Relaxed surfaces of LiAl3Ti2O9 (P-3)

Miller indices refer to the conventional cell with roughly a = 4.9 Å, c = 13.4 Å. A slab's termination, or an adsorbate's site, needn't be the most stable one. Unless it was free, the lattice is the bulk crystal's, which may come from another functional.

A (0001) slab (6 Al, 2 Li, 18 O and 4 Ti atoms), relaxed in r2SCAN:
30
Lattice="4.8907 0 0 -2.4453 4.2355 0 0 0 27.5108" pbc="T T F"
Li 0 2.824 7.702
O 1.637 0.12 8.327
O 3.968 1.358 8.327
O 1.731 2.757 8.327
Ti 0 0 9.082
Ti 2.445 1.412 9.432
O 0.741 1.313 10.557
O -1.679 2.938 10.557
O 0.938 4.221 10.557
Al 0 2.824 11.384
Al 0 0 11.863
O -0.742 1.53 12.688
O 1.491 2.828 12.688
O -0.75 4.113 12.688
Al 2.445 1.412 13.482
Al 0 2.824 14.029
O 3.195 0.123 14.823
O 0.954 1.407 14.823
O 3.187 2.706 14.823
Al 0 0 15.648
Al 2.445 1.412 16.127
O 1.507 0.015 16.953
O 4.124 1.298 16.953
O 1.705 2.923 16.953
Ti 0 2.824 18.079
Ti 0 0 18.428
O 0.715 1.478 19.184
O -1.523 2.878 19.184
O 0.808 4.115 19.184
Li 2.445 1.412 19.809

A (11-22) slab (30 Al, 10 Li, 90 O and 20 Ti atoms), relaxed in r2SCAN with the first 60 atoms held:
150
Lattice="8.4709 0 0 0 14.3405 0 0 0 27.1985" pbc="T T F"
Li 1.412 6.855 11.415
Al 5.647 14.087 11.392
O 4.357 1.259 11.64
O 6.941 1.257 11.634
O 0.016 3.516 11.623
O 1.408 1.329 11.833
O 2.926 3.586 11.816
O 5.529 3.577 11.79
Al 0 12.557 11.947
Ti 4.235 5.264 11.992
Ti 7.059 4.844 12.145
Al 2.824 12.109 12.11
O 1.363 8.912 12.266
O 5.734 6.182 12.413
O 4.371 8.964 12.408
O 8.336 6.211 12.492
O 6.972 8.992 12.486
O 2.872 6.262 12.633
Al 1.412 3.065 12.79
Ti 5.647 10.331 12.755
Ti 0 9.91 12.908
Al 4.235 2.617 12.952
O 1.31 11.588 13.083
O 7.178 11.598 13.11
O 2.827 13.845 13.067
O 4.219 11.658 13.276
O 5.765 13.917 13.265
O 8.349 13.915 13.259
Al 7.059 1.087 13.507
Li 2.824 8.319 13.485
Al 1.412 0.58 13.691
Li 5.647 7.689 13.713
O 0.122 2.093 13.939
O 2.705 2.091 13.933
O 4.252 4.35 13.922
O 5.644 2.163 14.132
O 1.293 4.411 14.089
O 7.161 4.42 14.115
Al 4.235 13.391 14.246
Ti 0 6.098 14.291
Ti 2.824 5.678 14.443
Al 7.059 12.943 14.409
O 5.599 9.746 14.565
O 1.499 7.016 14.712
O 0.135 9.798 14.706
O 4.1 7.045 14.791
O 2.737 9.826 14.785
O 7.107 7.096 14.932
Al 5.647 3.899 15.089
Ti 1.412 11.165 15.054
Ti 4.235 10.744 15.206
Al 0 3.451 15.251
O 7.063 0.339 15.366
O 2.942 12.432 15.409
O 5.545 12.422 15.382
O 1.53 0.411 15.564
O 4.114 0.408 15.558
O 8.454 12.492 15.575
Al 2.824 1.921 15.806
Li 7.059 9.153 15.784
O 1.233 7.562 7.291
O 6.873 7.624 7.288
O 4.299 6.747 7.712
Ti 5.264 8.094 7.962
Ti 8.425 8.329 8.008
O 4.308 9.943 8.398
O 7.089 10.135 8.411
Li 2.484 6.629 8.451
O 2.818 12.54 8.454
O 0.014 12.62 8.518
O 1.274 10.056 8.555
O 5.62 12.601 8.564
Al 2.832 10.861 8.796
Al 5.684 10.932 9.037
Al 8.375 11.039 9.128
Li 5.396 5.62 9.173
Al 1.404 13.639 9.214
Al 4.18 13.605 9.175
Al 7.1 13.675 9.207
O 4.31 2.963 9.322
O 1.481 5.151 9.26
O 0.024 0.453 9.392
O 2.806 0.399 9.48
O 7.18 2.781 9.532
O 5.621 0.442 9.576
O 1.297 2.746 9.676
Ti 8.449 4.17 9.696
O 5.523 7.919 9.808
Ti 2.854 3.779 9.865
O 0.097 8.019 9.877
O 2.76 8.069 10.085
O 3.909 5.405 10.249
O 7.158 5.38 10.298
Al 5.622 2.227 10.355
Ti 1.374 9.204 10.484
Al 8.458 1.73 10.615
Ti 4.282 9.015 10.635
O 2.867 10.619 10.609
O 5.489 10.549 10.762
O 0.106 10.771 10.881
O 7.057 13.019 10.881
Li 7.026 7.403 10.995
O 1.519 13.059 11.003
O 4.117 13.124 10.984
Al 2.837 0.312 11.302
Al 5.633 1.356 15.896
O 4.354 2.885 16.214
O 6.952 2.95 16.196
Li 1.445 8.605 16.203
O 1.414 2.99 16.317
O 8.365 5.238 16.318
O 2.982 5.46 16.436
O 5.604 5.39 16.589
Ti 4.188 6.993 16.563
Al 0.012 14.279 16.583
Ti 7.097 6.804 16.715
Al 2.848 13.781 16.844
O 1.313 10.628 16.9
O 4.562 10.603 16.95
O 5.71 7.939 17.113
O 8.373 7.989 17.322
Ti 5.617 12.229 17.334
O 2.948 8.09 17.39
Ti 0.022 11.838 17.502
O 7.173 13.262 17.523
O 2.85 1.226 17.622
O 5.665 1.269 17.718
O 1.291 13.228 17.667
O 8.447 1.215 17.807
O 6.99 10.857 17.938
O 4.161 13.045 17.877
Al 1.371 2.334 17.992
Al 4.29 2.403 18.023
Al 7.067 2.37 17.984
Li 3.075 10.389 18.025
Al 0.096 4.97 18.071
Al 2.787 5.077 18.162
Al 5.638 5.147 18.403
O 2.851 3.407 18.634
O 7.197 5.952 18.643
O 8.457 3.389 18.68
O 5.653 3.468 18.745
Li 5.986 9.38 18.748
O 1.382 5.874 18.787
O 4.163 6.065 18.8
Ti 0.046 7.68 19.191
Ti 3.207 7.915 19.236
O 4.172 9.261 19.487
O 1.598 8.384 19.91
O 7.238 8.446 19.907

A (01-12) slab (18 Al, 6 Li, 54 O and 12 Ti atoms), relaxed in r2SCAN:
90
Lattice="4.8907 0 0 0 15.9213 0 0 0 24.3129" pbc="T T F"
O 4.028 7.831 6.75
O 3.222 4.614 7.418
Li 2.574 6.838 7.497
O 3.203 10.435 7.46
O 4.079 1.986 7.631
Ti 4.622 9.148 7.607
O 4.102 12.966 7.694
O 3.218 15.454 7.745
Ti 4.666 3.757 7.865
Al 2.555 1.167 8.132
Al 2.594 12.074 8.07
Al 4.739 14.607 8.143
O 1.399 8.288 8.23
O 0.867 5.234 8.331
O 1.026 11.046 8.445
O 1.506 2.633 8.503
O 0.954 0.131 8.624
O 1.489 13.53 8.62
Ti 2.29 9.596 9.073
Ti 2.28 4.453 9.153
Li 0.042 6.899 9.274
O 3.946 8.796 9.329
Al 0.057 12.347 9.293
Al 0.022 1.559 9.358
Al 2.441 14.899 9.413
O 3.077 6.074 9.628
O 4.154 3.456 9.683
O 3.295 11.637 9.749
O 3.208 0.884 9.835
O 4.141 14.236 9.855
O 1.673 9.833 10.826
O 1.632 4.297 11.011
O 0.746 1.713 11.065
O 0.82 6.993 11.101
O 0.759 12.479 11.054
O 1.694 15.054 11.124
Li 4.779 9.012 11.167
Al 4.854 3.563 11.438
Ti 2.483 6.318 11.357
Ti 2.405 11.405 11.448
Al 2.443 0.968 11.487
Al 0.006 14.259 11.512
O 3.393 2.437 12.11
O 3.91 5.001 12.092
O 3.413 7.665 12.11
O 3.923 10.51 12.203
O 3.426 13.173 12.221
O 3.943 15.737 12.203
Al 0.002 1.285 12.826
Al 2.44 3.916 12.8
Ti 0.04 6.77 12.865
Al 2.482 14.612 12.874
Ti 4.853 11.857 12.956
Li 2.557 9.163 13.146
O 1.699 0.54 13.248
O 0.751 3.121 13.189
O 1.625 11.182 13.212
O 1.686 5.696 13.258
O 0.813 13.878 13.302
O 0.772 8.342 13.487
O 4.128 1.37 14.478
O 3.195 3.939 14.458
O 4.041 6.538 14.563
O 3.182 14.719 14.63
O 4.259 12.101 14.685
Al 0.005 3.276 14.9
Al 2.423 0.695 14.955
Al 2.388 5.828 15.02
O 3.39 9.379 14.984
Li 2.403 11.276 15.039
Ti 0.155 8.579 15.24
Ti 0.165 13.722 15.16
O 1.491 2.122 15.689
O 0.957 4.645 15.693
O 0.939 15.542 15.81
O 1.42 7.129 15.868
O 1.578 12.94 15.982
O 1.046 9.886 16.083
Al 4.782 1.086 16.181
Al 2.597 3.568 16.17
Al 4.742 6.101 16.243
Ti 2.67 14.418 16.448
O 4.118 2.72 16.568
O 3.234 5.209 16.619
O 3.257 0.267 16.682
Ti 2.714 9.027 16.706
Li 4.762 11.337 16.816
O 4.133 7.74 16.852
O 4.114 13.56 16.895
O 3.308 10.344 17.563

A (10-10) slab (18 Al, 6 Li, 54 O and 12 Ti atoms), relaxed in r2SCAN:
90
Lattice="4.8907 0 0 0 13.4808 0 0 0 26.2309" pbc="T T F"
O 4.347 0.84 6.764
O 3.244 5.514 6.99
O 1.493 8.571 7.208
Li 4.816 6.479 7.439
O 1.189 11.73 7.431
Al 0.158 2.155 7.627
O 1.733 2.873 7.576
Ti 0.301 9.893 7.598
O 3.393 10.348 7.731
Al 0.119 13.067 7.733
Ti 2.569 4.627 8.237
O 4.252 8.039 8.45
O 3.947 3.022 8.699
O 0.872 5.307 8.668
Ti 2.663 8.703 8.696
O 0.881 0.88 8.875
Al 2.45 11.464 8.974
Al 2.389 2.003 9.087
O 4.018 12.456 9.095
O 0.989 10.139 9.241
O 3.417 5.339 9.834
Ti 0.061 4.377 10.064
O 1.679 3.157 10.249
Li 0.09 7.204 10.221
O 3.276 10.201 10.219
O 1.934 7.926 10.254
Al 4.875 0.213 10.413
O 3.21 1.048 10.441
O 1.472 12.338 10.356
Al 4.888 11.043 10.506
O 0.657 5.5 11.444
Li 2.513 6.2 11.402
O 0.951 1.041 11.737
Al 2.445 2.447 11.749
Ti 2.473 9.045 11.675
O 4.144 12.373 11.651
Al 2.434 13.214 11.738
O 4.12 3.234 11.757
O 4.029 8.011 11.811
O 0.778 10.22 11.917
O 3.186 1.09 12.978
Al 4.875 1.968 13.032
Ti 4.867 4.743 12.98
O 1.67 8.012 13.033
O 1.475 3.259 13.083
O 3.416 10.222 13.148
O 3.221 5.469 13.198
Al 0.015 11.512 13.199
Ti 0.023 8.738 13.251
O 1.704 12.391 13.253
O 4.112 3.261 14.314
O 0.862 5.47 14.42
Al 2.457 0.266 14.493
O 0.771 10.247 14.474
Al 2.446 11.034 14.482
O 3.94 12.44 14.494
O 0.747 1.108 14.579
Ti 2.418 4.435 14.556
Li 2.378 7.281 14.829
O 4.234 7.981 14.787
Al 0.003 2.438 15.725
O 1.681 12.433 15.79
Al 0.016 13.268 15.818
O 3.419 1.142 15.875
O 1.615 3.28 16.012
O 2.957 5.555 15.977
Li 4.801 6.277 16.01
O 3.212 10.323 15.982
Ti 4.83 9.103 16.167
O 1.473 8.142 16.397
O 3.902 3.342 16.99
O 0.873 1.025 17.136
Al 2.501 11.478 17.143
Al 2.441 2.017 17.256
O 4.01 12.601 17.356
Ti 2.228 4.778 17.535
O 0.944 10.459 17.532
O 4.019 8.174 17.563
O 0.638 5.442 17.78
Ti 2.321 8.854 17.994
Al 4.771 0.413 18.498
O 1.498 3.132 18.5
Ti 4.589 3.588 18.632
Al 4.733 11.326 18.604
O 3.158 10.608 18.655
O 3.702 1.751 18.8
Li 0.074 7.002 18.792
O 3.397 4.91 19.023
O 1.647 7.967 19.241
O 0.543 12.641 19.467

A (11-20) slab (30 Al, 10 Li, 90 O and 20 Ti atoms), relaxed in r2SCAN:
150
Lattice="8.4709 0 0 0 13.4808 0 0 0 26.3888" pbc="T T F"
O 5.516 8.153 7.149
O 2.743 8.283 7.322
O 0.098 3.039 7.372
O 0.106 8.005 7.397
O 3.007 2.844 7.516
O 2.709 12.622 7.514
O 5.555 2.721 7.581
O 8.187 12.328 7.745
O 5.759 5.194 7.756
Li 6.917 7.101 7.764
O 5.698 12.263 7.832
Ti 4.231 4.298 8.024
Ti 7.102 3.75 8.054
Ti 1.275 8.986 8.123
Ti 4.326 8.698 8.186
Li 1.234 6.368 8.301
Al 1.46 2.367 8.374
Al 4.017 11.872 8.373
Al 1.272 12.914 8.435
Al 7.007 0.023 8.525
Al 4.217 1.786 8.482
Al 7.004 11.097 8.536
O 8.129 5.287 8.843
O 2.955 5.253 8.903
O 0.152 0.973 8.994
O 3.103 10.367 8.964
O 5.681 10.036 9.073
O 2.704 1.101 9.214
O 5.627 0.939 9.348
O 8.446 10.208 9.276
O 1.388 7.945 9.715
O 4.361 3.25 9.756
O 7.149 3.098 9.912
O 4.439 7.916 9.904
O 1.263 3.199 9.965
O 7.046 12.331 10.012
O 7.026 7.904 10.133
O 1.504 12.321 10.124
O 4.087 12.415 10.138
Ti 8.388 4.707 10.52
Ti 2.824 4.37 10.63
Ti 0.044 8.672 10.728
Ti 5.642 9.105 10.705
Al 2.854 11.004 10.712
Al 2.815 0.222 10.834
Al 0.022 1.876 10.755
Al 5.669 2.343 10.789
Li 2.866 7.2 10.769
Li 5.652 6.487 10.859
Al 0.018 11.456 10.875
Al 5.614 13.168 10.876
O 1.453 5.505 11.182
O 4.063 5.475 11.434
O 4.367 1.082 11.532
O 6.957 1.056 11.504
O 1.362 10.193 11.505
O 7.065 5.374 11.554
O 7.216 10.186 11.589
O 1.395 1.059 11.702
O 4.235 10.217 11.724
O 0.006 3.221 12.183
O 5.584 7.962 12.321
O 2.815 12.401 12.299
O 5.527 3.219 12.394
O 2.913 3.266 12.366
O 0.181 7.986 12.444
O 5.757 12.356 12.514
O 8.351 12.374 12.496
O 2.756 8.012 12.563
Al 1.424 2.438 13.145
Ti 7.086 4.312 13.131
Ti 4.201 4.749 13.143
Li 1.383 6.347 13.057
Al 7.08 0.256 13.202
Al 4.263 1.948 13.187
Ti 4.27 8.732 13.245
Al 7.046 11.043 13.244
Al 4.208 11.533 13.201
Al 1.391 13.225 13.187
Li 7.088 7.133 13.332
Ti 1.385 9.169 13.257
O 5.715 5.469 13.826
O 0.12 1.107 13.893
O 2.714 1.125 13.875
O 8.29 5.494 13.945
O 5.558 10.215 14.023
O 2.944 10.261 13.995
O 5.656 1.08 14.09
O 2.887 5.519 14.068
O 8.465 10.26 14.206
O 4.236 3.264 14.664
O 7.076 12.422 14.686
O 1.255 3.295 14.8
O 1.406 8.106 14.835
O 7.108 3.288 14.883
O 1.514 12.424 14.884
O 4.104 12.399 14.857
O 4.408 8.005 14.955
O 7.017 7.976 15.206
Al 2.857 0.313 15.513
Al 8.453 2.025 15.514
Li 2.819 6.994 15.53
Li 5.605 6.28 15.62
Al 2.802 11.137 15.6
Al 8.449 11.604 15.634
Al 5.656 13.259 15.554
Al 5.617 2.476 15.677
Ti 2.829 4.376 15.684
Ti 8.427 4.808 15.661
Ti 5.647 9.111 15.759
Ti 0.083 8.774 15.869
O 4.384 1.066 16.251
O 6.967 1.159 16.265
O 1.445 5.576 16.256
O 1.425 1.149 16.376
O 7.207 10.282 16.424
O 4.032 5.565 16.485
O 1.321 10.383 16.477
O 4.11 10.231 16.633
O 7.083 5.536 16.674
O 2.844 12.542 17.041
O 0.025 3.273 17.113
O 5.767 12.38 17.174
O 2.79 3.445 17.316
O 5.368 3.114 17.425
O 8.319 12.508 17.395
O 0.341 8.194 17.546
O 5.516 8.228 17.486
Al 1.466 2.383 17.853
Al 4.254 11.695 17.907
Al 1.464 13.458 17.864
Al 7.199 0.567 17.954
Al 4.454 1.608 18.015
Al 7.011 11.114 18.014
Li 7.237 7.112 18.087
Ti 4.145 4.783 18.203
Ti 7.196 4.495 18.266
Ti 1.369 9.731 18.335
Ti 4.24 9.182 18.365
O 0.284 1.153 18.644
O 2.773 1.218 18.557
Li 1.554 6.38 18.625
O 2.712 8.287 18.633
O 2.916 10.76 18.808
O 5.762 0.859 18.874
O 5.464 10.637 18.873
O 8.365 5.476 18.992
O 8.372 10.442 19.017
O 5.728 5.198 19.067
O 2.955 5.328 19.24

A (01-11) slab (18 Al, 6 Li, 54 O and 12 Ti atoms), relaxed in r2SCAN:
90
Lattice="4.8907 0 0 -2.4453 14.1305 0 0 0 27.4054" pbc="T T F"
O -1.691 11.08 7.297
O 1.331 9.012 7.428
Ti -0.114 10.141 7.585
O 3.242 6.193 8.285
O -0.724 13.362 8.307
Li -0.048 7.108 8.418
Al 2.644 12.479 8.449
O 0.955 11.282 8.583
O -0.853 9.009 8.759
Ti 2.324 9.729 8.852
O 0.756 1.572 8.995
Al 2.299 0.735 9.191
O 1.521 13.619 9.353
O 1.658 3.983 9.581
Al 0.157 3.069 9.803
Ti 2.589 5.698 9.762
O -1.632 11.45 9.84
Al 0.025 12.412 9.805
O 3.395 1.933 10.038
O 0.915 6.582 9.985
Al -0.016 0.661 10.508
O 1.71 9.402 10.467
O 4.001 4.35 10.56
O -0.743 13.941 10.717
Li 0.005 8.456 10.942
Al 2.455 3.232 11.132
O 3.485 6.837 11.097
O 0.754 2.281 11.377
O 0.759 11.94 11.395
Ti 0.116 5.841 11.481
Ti 2.443 10.859 11.654
O 1.737 4.771 12.012
O -0.961 9.804 12.003
O 4.13 0.274 12.16
Li 2.547 8.032 12.369
Al 0.011 13.576 12.37
O 0.709 7.352 12.581
O -1.535 12.287 12.672
O 3.215 2.775 12.814
Al 0.002 1.941 13.013
O 1.612 10.117 13.149
Ti -0.031 10.914 13.2
O 1.48 0.654 13.368
O -0.742 5.268 13.516
Al 2.472 4.432 13.628
Al 2.418 13.507 13.777
O 0.742 12.671 13.889
O 0.965 3.155 14.038
Ti 0.031 7.025 14.205
O 3.278 7.822 14.256
Al 2.443 1.868 14.392
O 4.121 1.034 14.592
O 1.535 5.652 14.733
O -0.709 10.587 14.824
Al -0.011 4.363 15.035
Li 2.344 9.907 15.037
O 3.206 3.535 15.246
O 0.961 8.135 15.402
O -1.737 13.168 15.393
Ti 2.447 7.08 15.752
Ti -0.116 12.098 15.925
O 1.691 1.528 16.028
O -0.759 5.999 16.011
Al -0.01 0.577 16.273
O 1.406 11.102 16.308
Li -0.005 9.483 16.463
O 0.743 3.998 16.688
O 0.89 13.589 16.845
Al 2.461 3.148 16.897
O 3.181 8.537 16.939
O 3.941 1.876 17.368
O -0.915 11.357 17.42
Al 2.289 0.739 17.602
Al -0.025 5.527 17.6
O 1.632 6.489 17.566
Ti 2.302 12.241 17.643
O -1.658 13.957 17.824
O 3.37 4.32 18.053
Al 0.146 3.074 18.214
O 1.689 2.236 18.411
Ti 2.567 8.21 18.554
O 0.853 8.93 18.646
O -0.955 6.657 18.823
Al 2.247 5.461 18.957
Li 0.048 10.831 18.987
O 0.724 4.577 19.099
O 1.649 11.746 19.12
Ti 0.114 7.798 19.821
O -1.331 8.927 19.977
O 1.691 6.859 20.109

A (10-11) slab (18 Al, 6 Li, 54 O and 12 Ti atoms), relaxed in r2SCAN with the first 34 atoms held:
90
Lattice="4.8907 0 0 2.4453 14.1305 0 0 0 26.4253" pbc="T T F"
O 1.736 5.96 10.994
O 4.142 10.536 10.988
O 0.709 3.092 11.391
O 5.64 12.647 11.396
O 3.211 8.155 11.468
Li 2.445 3.995 11.765
Al 4.891 8.904 11.828
Al 2.445 13.401 11.761
O 1.503 0.514 12.134
O 6.382 10.15 12.216
O 3.947 5.548 12.304
Ti 4.891 1.957 12.605
Ti 2.445 6.676 12.608
Al 4.891 11.425 12.62
O 3.238 2.603 12.95
O 5.628 7.666 13.026
O 3.188 12.152 12.972
O 4.154 0.117 13.4
O 1.652 5.18 13.476
O 4.148 9.762 13.453
Ti 2.445 1.107 13.818
Ti 4.891 5.826 13.82
Al 2.445 10.488 13.805
O 0.943 2.235 14.121
O 5.844 11.763 14.21
O 3.388 7.268 14.291
Al 2.445 13.009 14.597
Li 2.445 3.788 14.66
Al 4.891 8.512 14.664
O 4.182 4.69 15.035
O 1.696 9.266 15.029
O 4.125 13.758 14.957
O 3.154 1.823 15.431
O 3.194 11.377 15.437
O 3.355 4.668 7.164
O 3.497 14.073 7.379
O 5.845 9.371 7.477
Li 5.04 5.265 7.754
O 3.695 1.846 7.932
Al 2.494 0.556 8.052
Ti 2.787 3.502 8.222
O 1.446 6.839 8.226
Al 2.36 10.188 8.153
O 3.589 11.455 8.176
O 0.934 3.661 8.533
Al 2.728 13.034 8.515
Ti 5.075 8.161 8.585
O 5.82 13.265 8.786
O 3.248 8.882 8.984
O 4.116 6.465 9.212
O 1.742 1.304 9.537
O 6.447 10.861 9.585
Ti 5.022 2.444 9.663
Ti 2.512 7.023 9.687
Al 4.872 11.741 9.72
O 3.585 3.665 9.907
O 3.488 13.025 10.192
O 5.837 8.477 10.264
Li 4.841 5.123 10.617
Al 2.482 0.158 10.705
Al 2.462 9.751 10.731
O 4.155 0.865 10.91
O 5.626 6.918 15.516
Al 2.408 7.625 15.72
Al 4.874 12.163 15.694
Li 4.94 2.66 15.809
O 3.848 8.889 16.233
O 6.39 13.436 16.161
O 1.305 4.118 16.519
Ti 2.378 0.76 16.738
Al 2.464 10.172 16.705
Ti 4.759 5.338 16.762
O 5.779 11.052 16.84
O 3.149 6.479 16.888
O 0.775 1.318 17.214
O 4.088 13.031 17.441
O 1.516 8.648 17.64
Ti 7.152 13.752 17.84
O 3.956 4.122 17.892
Al 4.608 8.879 17.91
O 3.445 0.944 18.199
Ti 2.104 4.281 18.203
O 3.747 10.458 18.249
Al 4.976 11.725 18.272
Al 2.397 7.227 18.373
O 1.195 5.937 18.493
Li 4.741 2.517 18.672
O 6.382 12.542 18.948
O 3.839 7.84 19.046
O 1.535 3.115 19.261
